Relaxed structures: P4/nmm SrTiN2(001) on F-43m AlSb(100)

5 cells of SrTiN2(001) on 4 of AlSb(100), with [2-10] along [01-1]; the film is strained by +0.6% and +0.6% in the plane and −0.3% along its normal. The learned potential PET-MAD placed the film on the substrate, for up to three pairs of terminations. DFT then relaxed up to 6 Å on each side of the interface, with the rest of the substrate held and the rest of the film rigid, and the same atoms of each slab alone.

The strained slab of P4/nmm SrTiN2(001) alone (60 N, 30 Sr and 30 Ti atoms), relaxed in r2SCAN+rVV10:
120
Lattice="0 8.7189 0 -8.7189 0 0 0 0 33.6" pbc="T T F"
Sr -8.042 0.139 6.558
Sr -4.554 1.883 6.558
Sr -1.067 3.626 6.558
Sr -6.299 5.37 6.559
Sr -2.811 7.114 6.559
N -1.942 1.008 6.671
N -7.174 2.751 6.671
N -3.686 4.495 6.671
N -0.199 6.239 6.671
N -5.43 7.983 6.671
Ti -1.942 1.008 8.48
Ti -7.173 2.752 8.48
Ti -3.686 4.496 8.48
Ti -0.198 6.239 8.48
Ti -5.429 7.983 8.48
N -3.686 0.136 9.141
N -6.302 1.008 9.14
N -0.199 1.88 9.141
N -2.815 2.751 9.14
N -5.43 3.623 9.141
N -8.046 4.495 9.14
N -1.943 5.367 9.141
N -4.559 6.239 9.14
N -7.174 7.111 9.141
N -1.071 7.983 9.141
Ti -8.046 0.136 9.803
Ti -4.558 1.88 9.803
Ti -1.071 3.624 9.803
Ti -6.302 5.367 9.803
Ti -2.814 7.111 9.803
N -8.046 0.136 11.621
N -4.558 1.88 11.621
N -1.071 3.623 11.621
N -6.302 5.367 11.621
N -2.815 7.111 11.621
Sr -1.943 1.009 11.723
Sr -7.174 2.753 11.723
Sr -3.687 4.496 11.723
Sr -0.199 6.24 11.723
Sr -5.43 7.984 11.723
Sr -8.046 0.137 14.212
Sr -4.558 1.881 14.212
Sr -1.071 3.625 14.212
Sr -6.302 5.368 14.212
Sr -2.815 7.112 14.212
N -1.942 1.008 14.314
N -7.173 2.752 14.314
N -3.686 4.496 14.314
N -0.198 6.239 14.314
N -5.43 7.983 14.314
Ti -1.944 1.008 16.141
Ti -7.175 2.752 16.141
Ti -3.688 4.496 16.141
Ti -0.2 6.239 16.141
Ti -5.431 7.983 16.141
N -3.687 0.136 16.801
N -6.304 1.007 16.805
N -0.2 1.879 16.801
N -2.816 2.751 16.805
N -5.431 3.623 16.801
N -8.047 4.495 16.805
N -1.943 5.367 16.801
N -4.56 6.239 16.805
N -7.175 7.111 16.801
N -1.072 7.982 16.805
Ti -8.047 0.137 17.465
Ti -4.559 1.881 17.465
Ti -1.072 3.624 17.465
Ti -6.303 5.368 17.465
Ti -2.816 7.112 17.465
N -8.046 0.136 19.291
N -4.558 1.88 19.291
N -1.071 3.623 19.291
N -6.302 5.367 19.291
N -2.815 7.111 19.291
Sr -1.943 1.009 19.392
Sr -7.174 2.753 19.392
Sr -3.687 4.496 19.392
Sr -0.199 6.24 19.392
Sr -5.43 7.984 19.392
Sr -8.046 0.137 21.882
Sr -4.558 1.881 21.882
Sr -1.071 3.625 21.882
Sr -6.302 5.368 21.882
Sr -2.815 7.112 21.882
N -1.942 1.008 21.984
N -7.173 2.752 21.984
N -3.686 4.496 21.984
N -0.198 6.239 21.984
N -5.43 7.983 21.984
Ti -1.943 1.01 23.809
Ti -7.174 2.754 23.809
Ti -3.687 4.498 23.809
Ti -0.199 6.242 23.809
Ti -5.431 7.985 23.809
N -3.689 0.137 24.46
N -6.305 1.01 24.463
N -0.202 1.881 24.46
N -2.817 2.754 24.463
N -5.433 3.625 24.46
N -8.049 4.498 24.463
N -1.946 5.369 24.46
N -4.561 6.241 24.463
N -7.177 7.112 24.46
N -1.073 7.985 24.463
Ti -8.043 0.141 25.117
Ti -4.555 1.884 25.117
Ti -1.068 3.628 25.117
Ti -6.299 5.372 25.117
Ti -2.811 7.116 25.117
N -8.039 0.139 26.93
N -4.551 1.883 26.93
N -1.064 3.627 26.93
N -6.295 5.37 26.93
N -2.808 7.114 26.93
Sr -1.933 1.015 27.073
Sr -7.165 2.759 27.073
Sr -3.677 4.503 27.073
Sr -0.189 6.247 27.073
Sr -5.421 7.99 27.073
